Relaxed structures: I41/amd Sn(100) on Cm ScAl3N4(010) [wurtzite (11-20)]

6 cells of Sn(100) on 2 of ScAl3N4(010), with [013] along [001]; the film is strained by +3.3% and −1.8% in the plane and +0.1% along its normal. The learned potential PET-MAD placed the film on the substrate, for up to three pairs of terminations. DFT then relaxed up to 6 Å on each side of the interface, with the rest of the substrate held and the rest of the film rigid, and the same atoms of each slab alone.

The interface (Al72N96Sc24Sn48), relaxed in r2SCAN+rVV10:
240
Lattice="-11.1839 0 0 -5.5923 -10.1111 0 0 0 43.2" pbc="T T F"
Sc -8.468 -5.122 7.056
Sc -2.876 -5.122 7.056
N -6.631 -0.705 7.137
N -1.039 -0.705 7.137
N -12.135 -5.64 7.339
N -6.543 -5.64 7.339
N -13.919 -8.177 7.422
N -8.327 -8.177 7.422
N -8.405 -3.184 7.417
N -2.813 -3.184 7.417
Al -13.763 -9.981 7.506
Al -8.171 -9.981 7.506
Al -12.369 -2.451 7.54
Al -6.777 -2.451 7.54
Al -12.293 -7.402 7.633
Al -6.701 -7.402 7.633
Sc -11.158 -0.051 8.732
Sc -5.566 -0.051 8.732
N -9.457 -5.697 8.75
N -3.865 -5.697 8.75
Al -11.202 -5.015 8.829
Al -5.61 -5.015 8.829
N -11.178 -8.078 8.927
N -5.586 -8.078 8.927
Al -14.947 -7.564 8.877
Al -9.355 -7.564 8.877
N -11.183 -3.051 8.884
N -5.591 -3.051 8.884
Al -9.316 -2.51 8.872
Al -3.724 -2.51 8.872
N -9.179 -0.597 8.87
N -3.587 -0.597 8.87
Sc -8.412 -5.071 10.408
Sc -2.82 -5.071 10.408
N -6.603 -0.631 10.409
N -1.012 -0.631 10.409
Al -13.936 -10.076 10.476
Al -8.344 -10.076 10.476
N -13.956 -8.103 10.481
N -8.364 -8.103 10.481
Al -12.09 -7.496 10.518
Al -6.498 -7.496 10.518
N -12.001 -5.588 10.473
N -6.409 -5.588 10.473
N -8.4 -2.994 10.496
N -2.808 -2.994 10.496
Al -12.14 -2.508 10.502
Al -6.548 -2.508 10.502
N -11.182 -8.033 12.062
N -5.59 -8.033 12.062
Al -14.914 -7.567 12.062
Al -9.322 -7.567 12.062
N -9.426 -5.697 12.062
N -3.834 -5.697 12.062
Al -11.147 -5.003 12.062
Al -5.555 -5.003 12.062
N -11.145 -3.044 12.062
N -5.553 -3.044 12.062
Al -9.278 -2.43 12.062
Al -3.686 -2.43 12.062
N -9.187 -0.528 12.062
N -3.595 -0.528 12.062
Sc -11.183 -0.002 12.062
Sc -5.591 -0.002 12.062
Al -13.943 -10.059 13.663
Al -8.351 -10.059 13.663
N -13.941 -8.099 13.663
N -8.349 -8.099 13.663
Al -12.074 -7.486 13.663
Al -6.482 -7.486 13.663
N -11.983 -5.584 13.663
N -6.391 -5.584 13.663
Sc -13.979 -5.057 13.663
Sc -8.387 -5.057 13.663
N -8.386 -2.977 13.663
N -2.794 -2.977 13.663
Al -12.117 -2.511 13.663
Al -6.525 -2.511 13.663
N -6.63 -0.641 13.663
N -1.038 -0.641 13.663
N -11.182 -8.033 15.264
N -5.59 -8.033 15.264
Al -14.914 -7.567 15.264
Al -9.322 -7.567 15.264
N -9.426 -5.697 15.264
N -3.834 -5.697 15.264
Al -11.147 -5.003 15.264
Al -5.555 -5.003 15.264
N -11.145 -3.044 15.264
N -5.553 -3.044 15.264
Al -9.278 -2.43 15.264
Al -3.686 -2.43 15.264
N -9.187 -0.528 15.264
N -3.595 -0.528 15.264
Sc -11.183 -0.002 15.264
Sc -5.591 -0.002 15.264
Al -13.943 -10.059 16.864
Al -8.351 -10.059 16.864
N -13.941 -8.099 16.864
N -8.349 -8.099 16.864
Al -12.074 -7.486 16.864
Al -6.482 -7.486 16.864
N -11.983 -5.584 16.864
N -6.391 -5.584 16.864
Sc -13.979 -5.057 16.864
Sc -8.387 -5.057 16.864
N -8.386 -2.977 16.864
N -2.794 -2.977 16.864
Al -12.117 -2.511 16.864
Al -6.525 -2.511 16.864
N -6.63 -0.641 16.864
N -1.038 -0.641 16.864
N -11.182 -8.033 18.465
N -5.59 -8.033 18.465
Al -14.914 -7.567 18.465
Al -9.322 -7.567 18.465
N -9.426 -5.697 18.465
N -3.834 -5.697 18.465
Al -11.147 -5.003 18.465
Al -5.555 -5.003 18.465
N -11.145 -3.044 18.465
N -5.553 -3.044 18.465
Al -9.278 -2.43 18.465
Al -3.686 -2.43 18.465
N -9.187 -0.528 18.465
N -3.595 -0.528 18.465
Sc -11.183 -0.002 18.465
Sc -5.591 -0.002 18.465
N -8.377 -3 20.04
N -2.786 -3.001 20.039
Al -12.122 -2.506 20.036
Al -6.529 -2.505 20.037
Al -13.945 -10.059 20.062
Al -8.354 -10.062 20.064
N -13.956 -8.088 20.07
N -8.363 -8.09 20.067
Al -12.084 -7.492 20.056
Al -6.489 -7.495 20.058
N -11.987 -5.592 20.072
N -6.393 -5.595 20.073
Sc -13.987 -5.076 20.104
Sc -8.393 -5.075 20.1
N -6.621 -0.624 20.085
N -1.029 -0.624 20.085
Al -14.948 -7.553 21.644
Al -9.357 -7.553 21.634
N -11.148 -3.051 21.589
N -5.557 -3.054 21.59
Al -9.285 -2.46 21.62
Al -3.693 -2.465 21.62
N -9.198 -0.553 21.64
N -3.607 -0.557 21.644
N -11.207 -8.043 21.654
N -5.612 -8.049 21.658
Al -11.156 -5.007 21.676
Al -5.561 -5.01 21.676
Sc -11.188 -0.019 21.72
Sc -5.595 -0.013 21.718
N -9.41 -5.679 21.761
N -3.816 -5.68 21.769
Al -13.975 -10.079 23.241
Al -8.386 -10.082 23.248
N -13.996 -8.13 23.238
N -8.399 -8.135 23.224
N -8.343 -3.013 23.198
N -2.753 -3.026 23.198
Al -12.112 -2.521 23.18
Al -6.517 -2.519 23.181
Al -12.141 -7.537 23.254
Al -6.551 -7.549 23.253
N -6.414 -5.651 23.285
N -12.003 -5.637 23.29
N -1.071 -0.65 23.326
N -6.66 -0.65 23.322
Sc -13.983 -5.093 23.448
Sc -8.386 -5.076 23.427
Al -9.53 -7.625 24.625
N -11.031 -3.067 24.561
N -5.44 -3.098 24.555
N -11.247 -8.233 24.748
Al -15.131 -7.668 24.672
Al -9.345 -2.39 24.662
Al -3.764 -2.404 24.654
N -5.694 -8.249 24.779
Al -11.084 -4.89 24.77
Al -5.495 -4.913 24.758
N -9.297 -0.525 24.779
N -3.714 -0.543 24.782
N -3.897 -5.861 25.046
N -9.469 -5.832 25.027
Sc -5.734 -0.178 25.048
Sc -0.131 -0.22 25.057
Sn -14.303 -9.738 26.916
Sn -8.811 -9.943 26.958
Sn -11.632 -7.946 27.05
Sn -6.384 -7.902 26.954
Sn -3.511 -6.202 27.231
Sn -9.06 -6.133 27.217
Sn -11.984 -4.808 27.402
Sn -6.269 -4.733 27.44
Sn -8.9 -3.101 27.356
Sn -3.291 -3.055 27.367
Sn -11.72 -1.661 27.636
Sn -6.234 -1.609 27.61
Sn -14.498 -9.993 30.158
Sn -9.273 -9.693 30.206
Sn -5.993 -8.345 30.179
Sn -12.106 -8.11 30.248
Sn -11.513 -5.064 30.247
Sn -9.257 -2.948 30.227
Sn -8.85 -6.718 30.308
Sn -6.541 -4.764 30.299
Sn -3.214 -3.341 30.252
Sn -3.681 -6.358 30.362
Sn -5.876 -1.712 30.402
Sn -1 -1.237 30.39
Sn -8.758 -10.091 33.239
Sn -14.9 -9.719 33.233
Sn -11.554 -8.406 33.239
Sn -6.511 -8.034 33.233
Sn -14.35 -6.721 33.239
Sn -9.307 -6.349 33.233
Sn -5.962 -5.035 33.239
Sn -12.103 -4.664 33.233
Sn -8.757 -3.35 33.239
Sn -3.715 -2.979 33.233
Sn -11.553 -1.665 33.239
Sn -6.511 -1.293 33.233
Sn -14.408 -10.061 36.157
Sn -9.178 -9.784 36.177
Sn -6.02 -8.376 36.157
Sn -11.974 -8.098 36.177
Sn -8.816 -6.691 36.157
Sn -3.586 -6.413 36.177
Sn -11.612 -5.006 36.157
Sn -6.382 -4.728 36.177
Sn -3.224 -3.32 36.157
Sn -9.178 -3.043 36.177
Sn -6.02 -1.635 36.157
Sn -0.79 -1.358 36.177

The strained slab of I41/amd Sn(100) alone (Sn48), relaxed in r2SCAN+rVV10:
48
Lattice="-11.1839 0 0 -5.5923 -10.1111 0 0 0 22.4" pbc="T T F"
Sn -14.482 -9.892 6.769
Sn -9.235 -9.792 6.777
Sn -6.189 -8.28 6.778
Sn -11.936 -8.031 6.788
Sn -8.89 -6.521 6.769
Sn -3.643 -6.422 6.777
Sn -11.781 -4.91 6.778
Sn -6.344 -4.661 6.788
Sn -3.298 -3.151 6.769
Sn -9.235 -3.052 6.777
Sn -6.189 -1.54 6.777
Sn -0.752 -1.291 6.788
Sn -14.504 -9.973 9.7
Sn -9.214 -9.715 9.707
Sn -6.091 -8.27 9.704
Sn -12.035 -8.049 9.713
Sn -8.912 -6.603 9.699
Sn -3.622 -6.345 9.707
Sn -11.683 -4.9 9.704
Sn -6.443 -4.679 9.714
Sn -3.32 -3.232 9.7
Sn -9.214 -2.974 9.707
Sn -6.091 -1.53 9.704
Sn -0.851 -1.308 9.714
Sn -8.792 -10.03 12.66
Sn -14.934 -9.658 12.654
Sn -11.588 -8.345 12.66
Sn -6.546 -7.973 12.654
Sn -14.384 -6.659 12.66
Sn -9.342 -6.288 12.654
Sn -5.996 -4.974 12.66
Sn -12.138 -4.603 12.654
Sn -8.792 -3.289 12.66
Sn -3.75 -2.917 12.654
Sn -11.588 -1.604 12.66
Sn -6.546 -1.232 12.654
Sn -14.443 -10 15.578
Sn -9.213 -9.722 15.598
Sn -6.055 -8.315 15.578
Sn -12.009 -8.037 15.598
Sn -8.851 -6.63 15.578
Sn -3.621 -6.352 15.598
Sn -11.646 -4.944 15.578
Sn -6.417 -4.667 15.598
Sn -3.259 -3.259 15.578
Sn -9.213 -2.982 15.598
Sn -6.054 -1.574 15.578
Sn -0.825 -1.297 15.598
